Relaxed point defects in CdO (Fm-3m)

Each is one defect in a periodic cell, named by the atoms that it adds and removes. Nearby atoms may have rearranged, and its site needn't be the most stable one. Unless it was free, the lattice is the bulk crystal's, which may come from another functional.

One interstitial Li atom (Cd64LiO64, charge +1), relaxed in r2SCAN:
129
Lattice="-9.4117 0 9.4117 0 9.4117 9.4117 -9.4117 9.4117 0" pbc="T T T"
Cd 0.001 -0.001 -0.001
Cd -2.354 2.353 -0.001
O -4.702 4.702 2.347
O -7.063 7.063 2.348
O -9.414 9.414 2.35
Cd -2.354 -0.001 2.354
O -2.35 2.35 2.35
Cd -4.699 2.354 2.354
Cd 0.001 2.354 2.354
Cd -7.052 4.712 2.369
Cd -2.354 4.699 2.355
Cd -9.41 7.065 2.355
Cd -4.712 7.052 2.369
Cd -7.065 9.41 2.355
O -4.702 2.347 4.702
Cd -7.052 2.37 4.712
Cd -2.354 2.354 4.7
Cd -9.395 4.712 4.712
O -7.054 4.711 4.711
Cd -4.702 4.702 4.702
O -2.347 4.702 4.702
O -9.418 7.062 4.702
Cd -7.062 7.062 4.703
O -4.711 7.053 4.71
Cd -2.37 7.052 4.712
O -11.776 9.4 4.711
Cd -9.41 9.41 4.699
O -7.063 9.418 4.702
Cd -4.712 9.395 4.712
O -9.4 11.776 4.711
O -7.062 2.348 7.063
Cd -9.41 2.355 7.065
Cd -4.712 2.369 7.052
O -9.418 4.702 7.063
Cd -7.062 4.703 7.062
O -4.71 4.71 7.054
Cd -2.369 4.712 7.052
O -11.721 7.063 7.064
Cd -9.396 7.052 7.052
O -7.055 7.054 7.054
Cd -4.703 7.062 7.062
O -2.348 7.062 7.062
Cd -11.736 9.439 7.057
O -9.406 9.406 7.057
Cd -7.053 9.396 7.052
O -4.702 9.417 7.063
Cd -2.355 9.41 7.065
O -14.113 9.456 7.063
Cd -9.439 11.736 7.057
O -7.063 11.72 7.063
O -11.77 11.77 7.057
O -9.455 14.113 7.062
Cd -13.968 7.208 7.209
Cd -7.207 13.968 7.209
O -9.414 2.35 9.415
Cd -7.065 2.355 9.41
O -11.776 4.711 9.4
Cd -9.41 4.699 9.41
O -7.062 4.702 9.418
Cd -4.712 4.712 9.395
Cd -11.736 7.057 9.439
O -9.406 7.057 9.406
Cd -7.052 7.052 9.396
O -4.702 7.062 9.418
Cd -2.355 7.065 9.41
O -16.465 9.399 9.399
Cd -14.119 9.439 9.439
O -11.768 9.408 9.408
Cd -9.411 9.411 9.41
O -7.057 9.406 9.406
Cd -4.699 9.409 9.41
O -2.35 9.414 9.414
Cd -7.057 11.736 9.439
O -14.119 11.77 9.406
Cd -11.765 11.766 9.41
O -9.408 11.768 9.408
O -4.711 11.776 9.4
O -11.769 14.119 9.406
Cd -9.439 14.119 9.439
O -9.399 16.465 9.399
O -14.113 7.063 9.456
O -7.062 14.113 9.456
Cd -9.44 7.057 11.736
O -7.064 7.063 11.721
Cd -7.057 9.44 11.736
Cd -14.119 11.736 11.736
O -14.113 14.113 11.721
Cd -11.736 14.119 11.736
O -9.4 4.711 11.776
O -11.77 7.057 11.77
O -14.119 9.406 11.77
Cd -11.766 9.41 11.765
O -9.408 9.408 11.768
O -4.711 9.399 11.776
O -16.465 11.776 11.776
O -11.768 11.768 11.767
Cd -9.41 11.766 11.765
O -7.057 11.77 11.769
Cd -16.467 14.121 11.778
O -9.406 14.119 11.769
Cd -14.121 16.467 11.778
O -11.776 16.465 11.776
Cd -7.212 7.212 13.966
Cd -13.967 13.966 13.968
O -9.457 7.063 14.112
O -11.77 9.406 14.119
Cd -9.44 9.44 14.119
O -7.063 9.458 14.112
O -14.113 11.72 14.113
Cd -11.736 11.736 14.119
Cd -16.467 11.778 14.121
O -9.406 11.77 14.119
Cd -18.81 14.121 14.12
O -11.72 14.113 14.114
Cd -11.778 16.467 14.121
Cd -14.121 18.81 14.121
O -16.4 14.185 14.187
O -14.185 16.401 14.186
Li -15.297 15.299 15.29
O -14.188 14.186 16.401
O -16.401 16.402 16.399
O -9.399 9.399 16.465
Cd -14.12 11.777 16.467
O -11.776 11.776 16.465
Cd -11.778 14.12 16.467
Cd -18.811 16.467 16.467
Cd -16.467 18.811 16.467
Cd -14.12 14.12 18.81
Cd -16.467 16.467 18.811
